Relaxed structures from a DFT study of Cl substituting for Si at the Σ3 (112)[1-10] symmetric tilt grain boundary in fluorite CoSi2

They can include metastable forms and reference structures, such as a clean host or a free molecule. Learned potentials proposed many of the starting structures, and made any amorphous part.

A periodic cell (ClCo66Si131), relaxed in r2SCAN with the first 27 atoms held:
198
Lattice="11.276 0 0 0 9.2068 0 0 0 24.1439" pbc="T T T"
Si 0.94 2.665 0.966
Si 4.698 2.665 0.966
Si 8.457 2.665 0.966
Co 0.94 4.941 1.145
Co 4.698 4.941 1.145
Co 8.457 4.941 1.145
Si 0.94 7.253 1.174
Si 4.698 7.253 1.174
Si 8.457 7.253 1.174
Si 0.94 2.049 22.768
Si 4.698 2.049 22.768
Si 8.457 2.049 22.768
Si 0.94 6.707 22.861
Si 4.698 6.707 22.861
Si 8.457 6.707 22.861
Co 0.94 4.336 22.952
Co 4.698 4.336 22.952
Co 8.457 4.336 22.952
Si 2.819 5.311 23.992
Si 6.578 5.311 23.992
Si 10.336 5.311 23.992
Co 2.819 7.699 24.004
Co 6.578 7.699 24.004
Co 10.336 7.699 24.004
Si 2.819 0.884 24.141
Si 6.578 0.884 24.141
Si 10.336 0.884 24.141
Co 2.819 1.846 1.999
Co 6.578 1.846 1.998
Co 10.337 1.846 2
Si 2.818 8.716 2.095
Si 6.576 8.716 2.094
Si 10.336 8.716 2.095
Si 2.819 4.168 2.207
Si 6.578 4.167 2.205
Si 10.337 4.168 2.206
Si 0.939 1.117 3.187
Si 4.697 1.118 3.184
Si 8.456 1.118 3.185
Co 0.939 8.04 3.248
Co 4.696 8.04 3.247
Co 8.456 8.04 3.246
Si 0.939 5.703 3.27
Si 4.698 5.702 3.269
Si 8.457 5.703 3.27
Si 2.82 2.604 4.253
Si 6.578 2.603 4.251
Si 10.336 2.604 4.254
Co 2.819 4.92 4.347
Co 6.577 4.918 4.345
Co 10.335 4.92 4.347
Si 2.817 7.23 4.346
Si 6.576 7.228 4.339
Si 10.335 7.229 4.345
Co 4.7 1.846 5.348
Co 8.456 1.846 5.348
Co 0.94 1.848 5.352
Si 0.939 4.149 5.416
Si 4.699 4.147 5.416
Si 8.456 4.146 5.416
Si 4.697 8.749 5.422
Si 8.46 8.749 5.423
Si 0.941 8.752 5.424
Si 2.821 1.075 6.439
Si 6.577 1.077 6.446
Si 10.334 1.075 6.439
Si 2.817 5.674 6.517
Si 6.578 5.675 6.512
Si 10.339 5.674 6.517
Co 2.816 7.978 6.521
Co 6.578 7.977 6.507
Co 10.341 7.979 6.52
Si 0.937 2.594 7.537
Si 4.704 2.598 7.533
Si 8.448 2.598 7.533
Co 0.94 4.894 7.602
Co 4.701 4.902 7.598
Co 8.455 4.902 7.598
Si 0.939 7.192 7.599
Si 4.699 7.2 7.593
Si 8.455 7.2 7.593
Co 2.83 1.826 8.614
Co 6.576 1.825 8.629
Co 10.322 1.826 8.615
Si 6.575 8.73 8.648
Si 2.821 4.118 8.671
Si 6.578 4.116 8.668
Si 10.335 4.118 8.67
Si 2.823 8.729 8.666
Si 10.329 8.729 8.667
Si 0.938 1.061 9.631
Si 4.699 1.043 9.685
Si 8.454 1.043 9.685
Si 0.938 5.558 9.774
Si 4.708 5.573 9.76
Si 8.444 5.574 9.76
Co 0.938 7.9 9.775
Co 4.707 7.962 9.807
Co 8.443 7.962 9.806
Si 2.866 7.041 10.635
Si 10.286 7.044 10.636
Si 6.576 7.114 10.689
Si 2.83 2.453 10.788
Si 6.577 2.457 10.791
Si 10.321 2.453 10.787
Co 2.827 4.802 10.896
Co 6.576 4.826 10.885
Co 10.324 4.802 10.894
Co 0.936 1.634 11.93
Si 0.939 3.881 11.947
Co 4.699 1.516 11.972
Co 8.454 1.516 11.973
Si 4.711 3.875 11.951
Si 8.443 3.875 11.952
Si 4.697 8.362 12.031
Si 8.456 8.362 12.03
Cl 0.953 8.614 11.994
Si 6.575 6.576 13.041
Si 2.857 6.507 13.052
Si 10.296 6.514 13.051
Co 2.841 4.277 13.247
Co 10.315 4.281 13.245
Si 2.828 1.999 13.277
Si 6.576 2.001 13.267
Si 10.323 2.001 13.277
Co 6.578 4.315 13.25
Co 0.939 7.441 13.997
Co 4.704 7.402 14.06
Co 8.447 7.401 14.06
Si 4.704 0.518 14.176
Si 8.447 0.518 14.176
Si 0.94 5.081 14.245
Si 0.936 0.589 14.339
Si 4.7 5.073 14.291
Si 8.455 5.074 14.29
Si 2.828 8.12 15.238
Si 10.326 8.121 15.236
Co 6.576 1.194 15.341
Si 6.576 8.119 15.264
Co 2.839 1.199 15.362
Co 10.311 1.201 15.362
Si 2.824 3.529 15.363
Si 6.576 3.526 15.361
Si 10.329 3.532 15.363
Si 0.938 6.643 16.268
Si 4.699 6.62 16.322
Si 8.454 6.622 16.321
Si 0.938 2.016 16.448
Si 4.711 1.997 16.442
Si 8.442 1.998 16.442
Co 0.939 4.334 16.403
Co 4.699 4.308 16.436
Co 8.455 4.31 16.435
Co 2.808 7.361 17.399
Co 6.577 7.357 17.425
Co 10.345 7.363 17.397
Si 2.82 0.454 17.515
Si 6.577 0.451 17.503
Si 10.332 0.456 17.515
Si 2.817 5.06 17.499
Si 6.577 5.057 17.508
Si 10.338 5.062 17.499
Si 0.939 8.123 18.513
Si 4.692 8.116 18.516
Si 8.461 8.117 18.515
Co 0.938 1.225 18.601
Co 4.698 1.213 18.605
Co 8.454 1.215 18.606
Si 0.939 3.533 18.576
Si 4.698 3.515 18.591
Si 8.455 3.516 18.59
Si 2.817 6.578 19.588
Si 6.578 6.573 19.601
Si 10.338 6.58 19.587
Si 2.818 1.979 19.691
Si 6.576 1.974 19.693
Si 10.335 1.98 19.692
Co 2.817 4.271 19.676
Co 6.576 4.266 19.682
Co 10.336 4.272 19.675
Si 0.94 0.441 20.73
Si 4.699 0.437 20.733
Si 8.458 0.437 20.733
Si 0.939 5.05 20.742
Si 4.697 5.047 20.744
Si 8.457 5.048 20.744
Co 0.941 7.341 20.683
Co 4.697 7.337 20.684
Co 8.46 7.338 20.684
Si 2.82 8.107 21.719
Si 6.58 8.106 21.718
Si 10.339 8.107 21.719
Si 2.819 3.579 21.834
Si 6.578 3.577 21.838
Si 10.337 3.579 21.834
Co 2.82 1.179 21.912
Co 6.578 1.177 21.914
Co 10.336 1.18 21.911

A periodic cell (ClCo66Si131), relaxed in r2SCAN with the first 27 atoms held:
198
Lattice="11.276 0 0 0 9.2068 0 0 0 24.1439" pbc="T T T"
Si 0.94 2.665 0.966
Si 4.698 2.665 0.966
Si 8.457 2.665 0.966
Co 0.94 4.941 1.145
Co 4.698 4.941 1.145
Co 8.457 4.941 1.145
Si 0.94 7.253 1.174
Si 4.698 7.253 1.174
Si 8.457 7.253 1.174
Si 0.94 2.049 22.768
Si 4.698 2.049 22.768
Si 8.457 2.049 22.768
Si 0.94 6.707 22.861
Si 4.698 6.707 22.861
Si 8.457 6.707 22.861
Co 0.94 4.336 22.952
Co 4.698 4.336 22.952
Co 8.457 4.336 22.952
Si 2.819 5.311 23.992
Si 6.578 5.311 23.992
Si 10.336 5.311 23.992
Co 2.819 7.699 24.004
Co 6.578 7.699 24.004
Co 10.336 7.699 24.004
Si 2.819 0.884 24.141
Si 6.578 0.884 24.141
Si 10.336 0.884 24.141
Co 2.819 1.853 1.996
Co 6.578 1.854 1.995
Co 10.336 1.854 1.995
Si 2.818 8.724 2.09
Si 6.577 8.725 2.09
Si 10.335 8.725 2.09
Si 2.819 4.179 2.204
Si 6.578 4.181 2.204
Si 10.336 4.181 2.204
Si 0.937 1.134 3.178
Si 4.699 1.134 3.178
Si 8.456 1.135 3.182
Co 0.938 8.057 3.243
Co 4.698 8.057 3.244
Co 8.456 8.058 3.245
Si 0.94 5.723 3.263
Si 4.697 5.723 3.263
Si 8.457 5.724 3.263
Si 2.819 2.633 4.24
Si 6.579 2.635 4.239
Si 10.333 2.635 4.239
Co 2.818 4.946 4.34
Co 6.577 4.95 4.34
Co 10.336 4.95 4.34
Si 2.817 7.256 4.342
Si 6.576 7.261 4.348
Si 10.334 7.261 4.348
Co 0.935 1.891 5.33
Co 4.703 1.891 5.33
Co 8.456 1.893 5.335
Si 0.938 4.198 5.413
Si 4.699 4.197 5.413
Si 8.457 4.197 5.411
Si 0.937 8.79 5.412
Si 4.699 8.79 5.412
Si 8.456 8.793 5.413
Si 2.818 1.113 6.397
Si 6.578 1.125 6.424
Si 10.334 1.125 6.423
Si 2.817 5.726 6.496
Si 6.575 5.732 6.499
Si 10.335 5.732 6.499
Co 2.818 8.019 6.511
Co 6.577 8.03 6.521
Co 10.335 8.03 6.521
Si 0.925 2.676 7.498
Si 4.707 2.675 7.5
Si 8.453 2.679 7.503
Co 0.934 4.983 7.599
Co 4.701 4.981 7.598
Co 8.456 4.984 7.591
Si 0.939 7.275 7.611
Si 4.695 7.274 7.608
Si 8.456 7.277 7.615
Co 2.817 1.894 8.528
Co 6.581 1.902 8.585
Co 10.326 1.903 8.582
Si 2.817 4.204 8.635
Si 2.816 8.795 8.646
Si 6.579 4.194 8.663
Si 10.331 4.193 8.663
Si 6.572 8.8 8.653
Si 10.333 8.8 8.653
Si 0.936 1.135 9.597
Si 4.695 1.133 9.606
Si 8.454 1.139 9.607
Si 8.454 5.673 9.744
Si 0.928 5.673 9.759
Si 4.702 5.671 9.759
Co 4.692 8.06 9.848
Co 0.936 8.066 9.852
Co 8.453 8.079 9.859
Si 2.815 2.611 10.619
Si 2.814 7.199 10.747
Si 6.575 7.181 10.707
Si 10.33 7.18 10.708
Si 6.582 2.509 10.769
Si 10.329 2.508 10.767
Co 2.812 4.905 10.871
Co 6.604 4.892 10.876
Co 10.303 4.89 10.876
Co 0.906 1.609 11.813
Co 4.731 1.625 11.821
Si 0.94 3.978 11.831
Si 4.688 3.987 11.825
Co 8.458 1.444 11.905
Si 8.453 3.848 11.931
Si 0.896 8.333 12.091
Si 4.737 8.338 12.088
Si 8.453 8.285 12.091
Si 6.576 6.479 13.032
Si 10.327 6.481 13.033
Cl 2.815 1.793 13.142
Si 2.814 6.446 13.077
Si 6.588 1.881 13.235
Si 10.329 1.884 13.234
Co 6.538 4.188 13.204
Co 10.363 4.193 13.206
Co 2.817 4.227 13.274
Co 0.927 7.301 14.079
Co 4.702 7.302 14.077
Co 8.451 7.292 14.077
Si 8.457 0.43 14.168
Si 0.834 0.334 14.339
Si 4.799 0.336 14.336
Si 0.939 4.984 14.298
Si 4.693 4.987 14.299
Si 8.451 4.968 14.267
Co 2.816 1.141 15.279
Co 6.612 1.124 15.342
Co 10.3 1.125 15.341
Si 6.58 3.457 15.348
Si 10.329 3.459 15.348
Si 2.816 8.028 15.264
Si 6.601 8.019 15.281
Si 10.305 8.019 15.28
Si 2.816 3.519 15.454
Si 8.454 6.541 16.341
Si 0.929 6.556 16.344
Si 4.704 6.556 16.344
Si 0.928 1.946 16.424
Si 4.707 1.946 16.423
Si 8.455 1.945 16.447
Co 8.454 4.246 16.418
Co 0.915 4.254 16.453
Co 4.718 4.255 16.455
Co 2.817 7.315 17.425
Co 6.582 7.307 17.443
Co 10.327 7.308 17.442
Si 2.818 0.415 17.453
Si 6.583 0.403 17.511
Si 10.33 0.404 17.51
Si 2.815 5.014 17.515
Si 6.594 5.007 17.51
Si 10.315 5.006 17.509
Si 0.939 8.083 18.515
Si 4.694 8.083 18.515
Si 8.455 8.081 18.531
Co 0.946 1.177 18.581
Co 4.689 1.176 18.581
Co 8.456 1.177 18.609
Si 0.939 3.477 18.606
Si 4.698 3.476 18.607
Si 8.456 3.479 18.589
Si 2.819 6.546 19.608
Si 6.579 6.538 19.617
Si 10.334 6.539 19.615
Si 2.817 1.944 19.68
Si 6.57 1.942 19.685
Si 10.341 1.943 19.685
Co 2.818 4.238 19.687
Co 6.579 4.233 19.686
Co 10.334 4.234 19.686
Si 0.942 0.422 20.727
Si 4.697 0.422 20.728
Si 8.458 0.419 20.741
Si 0.938 5.028 20.743
Si 4.699 5.028 20.743
Si 8.457 5.026 20.744
Co 0.94 7.32 20.686
Co 4.699 7.321 20.687
Co 8.458 7.318 20.696
Si 2.82 8.097 21.715
Si 6.578 8.096 21.718
Si 10.338 8.097 21.718
Si 2.82 3.566 21.843
Si 6.578 3.565 21.844
Si 10.337 3.565 21.844
Co 2.819 1.169 21.912
Co 6.576 1.169 21.912
Co 10.338 1.168 21.912

A periodic cell (ClCo66Si131), relaxed in r2SCAN with the first 27 atoms held:
198
Lattice="11.276 0 0 0 9.2068 0 0 0 24.1439" pbc="T T T"
Si 0.94 2.665 0.966
Si 4.698 2.665 0.966
Si 8.457 2.665 0.966
Co 0.94 4.941 1.145
Co 4.698 4.941 1.145
Co 8.457 4.941 1.145
Si 0.94 7.253 1.174
Si 4.698 7.253 1.174
Si 8.457 7.253 1.174
Si 0.94 2.049 22.768
Si 4.698 2.049 22.768
Si 8.457 2.049 22.768
Si 0.94 6.707 22.861
Si 4.698 6.707 22.861
Si 8.457 6.707 22.861
Co 0.94 4.336 22.952
Co 4.698 4.336 22.952
Co 8.457 4.336 22.952
Si 2.819 5.311 23.992
Si 6.578 5.311 23.992
Si 10.336 5.311 23.992
Co 2.819 7.699 24.004
Co 6.578 7.699 24.004
Co 10.336 7.699 24.004
Si 2.819 0.884 24.141
Si 6.578 0.884 24.141
Si 10.336 0.884 24.141
Co 2.819 1.845 1.999
Co 6.578 1.846 2
Co 10.336 1.846 2
Si 2.818 8.717 2.092
Si 6.577 8.716 2.093
Si 10.335 8.717 2.093
Si 2.819 4.166 2.203
Si 6.578 4.166 2.204
Si 10.336 4.166 2.204
Si 0.937 1.117 3.187
Si 4.698 1.116 3.187
Si 8.455 1.119 3.192
Co 0.939 8.04 3.245
Co 4.696 8.04 3.244
Co 8.455 8.041 3.247
Si 0.939 5.702 3.267
Si 4.698 5.702 3.267
Si 8.456 5.703 3.266
Si 2.819 2.598 4.253
Si 6.578 2.601 4.254
Si 10.334 2.601 4.254
Co 2.818 4.913 4.341
Co 6.579 4.918 4.342
Co 10.334 4.919 4.343
Si 2.817 7.223 4.336
Si 6.575 7.228 4.338
Si 10.335 7.229 4.338
Co 0.938 1.845 5.353
Co 4.699 1.845 5.353
Co 8.457 1.85 5.36
Si 0.938 4.141 5.401
Si 4.699 4.14 5.4
Si 8.456 4.146 5.414
Si 0.94 8.748 5.419
Si 4.696 8.748 5.418
Si 8.456 8.752 5.421
Si 2.818 1.066 6.436
Si 6.576 1.077 6.452
Si 10.335 1.078 6.453
Si 2.817 5.67 6.506
Si 6.583 5.678 6.507
Si 10.328 5.679 6.507
Co 2.817 7.969 6.504
Co 6.571 7.98 6.509
Co 10.34 7.981 6.509
Si 0.939 2.583 7.543
Si 4.694 2.582 7.542
Si 8.454 2.595 7.55
Co 0.926 4.893 7.576
Co 4.709 4.892 7.574
Co 8.456 4.903 7.595
Si 0.937 7.194 7.593
Si 4.696 7.193 7.592
Si 8.455 7.205 7.58
Co 2.817 1.775 8.623
Co 6.57 1.819 8.643
Co 10.339 1.82 8.643
Si 2.818 4.079 8.586
Si 6.561 8.727 8.649
Si 10.346 8.727 8.65
Si 6.579 4.121 8.67
Si 10.331 4.121 8.67
Si 2.815 8.706 8.65
Si 0.935 1.03 9.723
Si 4.698 1.03 9.723
Si 8.454 1.058 9.695
Si 0.921 5.564 9.748
Si 4.709 5.563 9.746
Si 8.453 5.6 9.745
Co 0.959 7.931 9.837
Co 4.67 7.93 9.835
Co 8.452 7.974 9.779
Si 2.814 7.024 10.606
Co 2.815 4.736 10.729
Si 6.593 7.131 10.674
Si 10.312 7.132 10.674
Si 2.816 2.429 10.769
Si 6.571 2.504 10.793
Si 10.337 2.505 10.794
Co 6.587 4.866 10.877
Co 10.317 4.867 10.878
Si 8.454 3.906 11.911
Si 0.996 3.971 11.906
Si 4.633 3.97 11.908
Co 8.455 1.547 11.967
Co 0.906 1.623 11.988
Co 4.726 1.622 11.989
Si 8.454 8.379 12.022
Si 0.661 8.556 11.978
Si 4.968 8.555 11.976
Si 6.568 6.595 13.037
Si 10.335 6.595 13.038
Cl 2.813 6.787 13.039
Co 6.574 4.292 13.21
Co 10.335 4.292 13.211
Si 6.601 1.992 13.274
Si 10.307 1.992 13.275
Si 2.816 2.213 13.256
Co 2.815 4.558 13.267
Co 0.953 7.472 14.044
Co 4.674 7.472 14.044
Co 8.451 7.382 14.058
Si 8.454 0.505 14.174
Si 0.969 0.6 14.161
Si 4.663 0.599 14.161
Si 0.843 5.063 14.338
Si 4.788 5.064 14.336
Si 8.454 5.063 14.272
Si 6.558 8.121 15.234
Si 10.347 8.121 15.235
Co 6.572 1.192 15.331
Co 10.337 1.192 15.331
Co 2.815 1.323 15.327
Si 6.583 3.529 15.352
Si 10.325 3.528 15.354
Si 2.815 3.637 15.357
Si 2.816 8.265 15.382
Si 0.951 6.645 16.317
Si 4.68 6.645 16.317
Si 8.454 6.623 16.311
Si 0.918 2.018 16.442
Si 4.714 2.018 16.441
Si 8.454 1.988 16.43
Co 8.454 4.308 16.419
Co 0.923 4.323 16.456
Co 4.71 4.323 16.454
Co 2.816 7.383 17.448
Co 6.566 7.363 17.404
Co 10.342 7.363 17.404
Si 2.817 0.498 17.496
Si 6.579 0.458 17.495
Si 10.332 0.457 17.496
Si 2.817 5.077 17.517
Si 6.593 5.065 17.509
Si 10.316 5.066 17.509
Si 0.931 8.134 18.528
Si 4.702 8.134 18.528
Si 8.454 8.12 18.509
Co 0.932 1.226 18.601
Co 4.702 1.225 18.6
Co 8.455 1.219 18.599
Si 0.937 3.526 18.601
Si 4.699 3.526 18.601
Si 8.456 3.52 18.582
Si 2.819 6.58 19.613
Si 6.578 6.583 19.594
Si 10.336 6.583 19.594
Si 2.817 1.982 19.694
Si 6.578 1.982 19.69
Si 10.331 1.982 19.691
Co 2.818 4.272 19.688
Co 6.581 4.275 19.681
Co 10.331 4.275 19.681
Si 0.939 0.443 20.731
Si 4.701 0.444 20.731
Si 8.458 0.442 20.729
Si 0.936 5.052 20.747
Si 4.701 5.052 20.747
Si 8.456 5.053 20.747
Co 0.937 7.343 20.689
Co 4.702 7.343 20.689
Co 8.458 7.344 20.683
Si 2.821 8.111 21.721
Si 6.582 8.111 21.721
Si 10.334 8.111 21.721
Si 2.82 3.581 21.841
Si 6.579 3.58 21.837
Si 10.336 3.58 21.837
Co 2.819 1.181 21.911
Co 6.579 1.182 21.911
Co 10.336 1.182 21.911

A periodic cell (ClCo66Si131), relaxed in r2SCAN with the first 27 atoms held:
198
Lattice="11.276 0 0 0 9.2068 0 0 0 24.1439" pbc="T T T"
Si 0.94 2.665 0.966
Si 4.698 2.665 0.966
Si 8.457 2.665 0.966
Co 0.94 4.941 1.145
Co 4.698 4.941 1.145
Co 8.457 4.941 1.145
Si 0.94 7.253 1.174
Si 4.698 7.253 1.174
Si 8.457 7.253 1.174
Si 0.94 2.049 22.768
Si 4.698 2.049 22.768
Si 8.457 2.049 22.768
Si 0.94 6.707 22.861
Si 4.698 6.707 22.861
Si 8.457 6.707 22.861
Co 0.94 4.336 22.952
Co 4.698 4.336 22.952
Co 8.457 4.336 22.952
Si 2.819 5.311 23.992
Si 6.578 5.311 23.992
Si 10.336 5.311 23.992
Co 2.819 7.699 24.004
Co 6.578 7.699 24.004
Co 10.336 7.699 24.004
Si 2.819 0.884 24.141
Si 6.578 0.884 24.141
Si 10.336 0.884 24.141
Co 6.575 1.848 1.998
Co 10.34 1.848 1.997
Co 2.819 1.851 2
Si 2.819 8.723 2.094
Si 6.576 8.72 2.091
Si 10.337 8.72 2.091
Si 2.819 4.173 2.207
Si 6.577 4.172 2.203
Si 10.338 4.172 2.203
Si 0.943 1.126 3.192
Si 4.694 1.126 3.193
Si 8.456 1.123 3.172
Co 0.94 8.049 3.243
Co 4.696 8.049 3.243
Co 8.456 8.045 3.239
Si 0.942 5.711 3.267
Si 4.697 5.711 3.266
Si 8.457 5.709 3.265
Si 6.568 2.614 4.246
Si 10.346 2.615 4.246
Si 2.819 2.615 4.255
Co 2.819 4.929 4.345
Co 6.576 4.928 4.341
Co 10.338 4.928 4.34
Si 2.817 7.239 4.341
Si 6.575 7.238 4.333
Si 10.336 7.238 4.333
Co 8.458 1.868 5.321
Co 0.949 1.865 5.363
Co 4.69 1.864 5.364
Si 0.943 4.167 5.414
Si 4.696 4.167 5.414
Si 8.457 4.171 5.408
Si 0.943 8.766 5.417
Si 4.695 8.765 5.417
Si 8.457 8.769 5.403
Si 6.585 1.094 6.415
Si 10.33 1.094 6.415
Si 2.819 1.098 6.472
Si 2.818 5.685 6.517
Si 6.575 5.696 6.501
Si 10.338 5.697 6.501
Co 2.819 7.989 6.51
Co 6.582 7.996 6.499
Co 10.332 7.997 6.499
Si 0.947 2.639 7.537
Si 4.687 2.64 7.537
Si 8.455 2.652 7.486
Co 0.932 4.935 7.597
Co 4.705 4.935 7.597
Co 8.457 4.949 7.593
Si 0.931 7.223 7.596
Si 4.706 7.223 7.596
Si 8.457 7.226 7.587
Co 2.817 1.821 8.65
Co 6.618 1.866 8.57
Co 10.293 1.866 8.572
Si 2.817 8.716 8.638
Si 6.616 8.738 8.627
Si 10.294 8.738 8.628
Si 2.818 4.175 8.691
Si 6.584 4.156 8.664
Si 10.33 4.157 8.664
Si 0.8 1.017 9.545
Si 4.835 1.017 9.542
Si 8.456 1.086 9.655
Si 0.938 5.611 9.766
Si 4.696 5.611 9.765
Si 8.455 5.61 9.762
Co 0.915 8.006 9.824
Co 4.718 8.007 9.825
Co 8.454 8.003 9.831
Si 6.583 7.13 10.7
Si 10.326 7.131 10.7
Si 2.817 7.186 10.698
Cl 2.819 1.762 10.841
Si 6.561 2.49 10.764
Si 10.351 2.49 10.765
Co 6.581 4.848 10.88
Co 10.328 4.848 10.881
Co 2.817 4.979 10.899
Co 8.456 1.524 11.928
Co 0.893 1.461 11.968
Co 4.745 1.459 11.965
Si 0.903 3.882 11.974
Si 4.732 3.881 11.977
Si 8.455 3.886 11.951
Si 0.925 8.299 12.075
Si 4.707 8.296 12.076
Si 8.457 8.344 12.06
Si 2.815 6.586 13.067
Si 6.576 6.571 13.057
Si 10.331 6.571 13.056
Si 6.571 1.993 13.241
Si 10.34 1.993 13.241
Co 2.818 4.285 13.168
Co 6.59 4.315 13.258
Co 10.322 4.315 13.258
Si 2.817 2.058 13.359
Co 0.932 7.376 14.101
Co 4.7 7.376 14.101
Co 8.454 7.397 14.079
Si 0.943 0.502 14.175
Si 4.691 0.502 14.175
Si 8.455 0.52 14.16
Si 0.944 5.052 14.29
Si 4.692 5.052 14.29
Si 8.457 5.071 14.309
Co 6.571 1.187 15.319
Co 10.338 1.187 15.32
Si 2.817 8.106 15.28
Si 6.578 8.108 15.275
Si 10.331 8.108 15.275
Co 2.817 1.185 15.363
Si 2.817 3.541 15.363
Si 6.575 3.517 15.358
Si 10.336 3.517 15.358
Si 0.937 6.606 16.34
Si 4.697 6.606 16.34
Si 8.455 6.609 16.334
Si 0.932 1.984 16.435
Si 4.702 1.984 16.435
Si 8.455 1.98 16.425
Co 0.939 4.295 16.435
Co 4.696 4.295 16.435
Co 8.455 4.291 16.443
Co 2.817 7.343 17.439
Co 6.577 7.349 17.436
Co 10.332 7.349 17.435
Si 2.817 0.439 17.514
Si 6.577 0.446 17.49
Si 10.335 0.445 17.491
Si 2.818 5.046 17.511
Si 6.574 5.046 17.508
Si 10.337 5.047 17.508
Si 0.936 8.112 18.524
Si 4.698 8.112 18.524
Si 8.455 8.113 18.524
Co 0.934 1.207 18.601
Co 4.7 1.207 18.601
Co 8.455 1.206 18.595
Si 0.937 3.507 18.591
Si 4.699 3.507 18.591
Si 8.456 3.505 18.595
Si 2.819 6.564 19.612
Si 6.577 6.565 19.608
Si 10.336 6.565 19.608
Si 2.817 1.967 19.688
Si 6.578 1.968 19.687
Si 10.333 1.968 19.687
Co 2.818 4.258 19.682
Co 6.577 4.26 19.684
Co 10.335 4.26 19.683
Si 0.939 0.434 20.732
Si 4.7 0.435 20.732
Si 8.457 0.435 20.73
Si 0.939 5.042 20.745
Si 4.698 5.042 20.745
Si 8.456 5.043 20.745
Co 0.94 7.335 20.692
Co 4.699 7.335 20.692
Co 8.457 7.335 20.69
Si 2.82 8.106 21.722
Si 6.579 8.106 21.722
Si 10.337 8.106 21.721
Si 2.819 3.575 21.839
Si 6.578 3.575 21.839
Si 10.337 3.575 21.839
Co 2.819 1.177 21.91
Co 6.578 1.177 21.911
Co 10.336 1.177 21.912
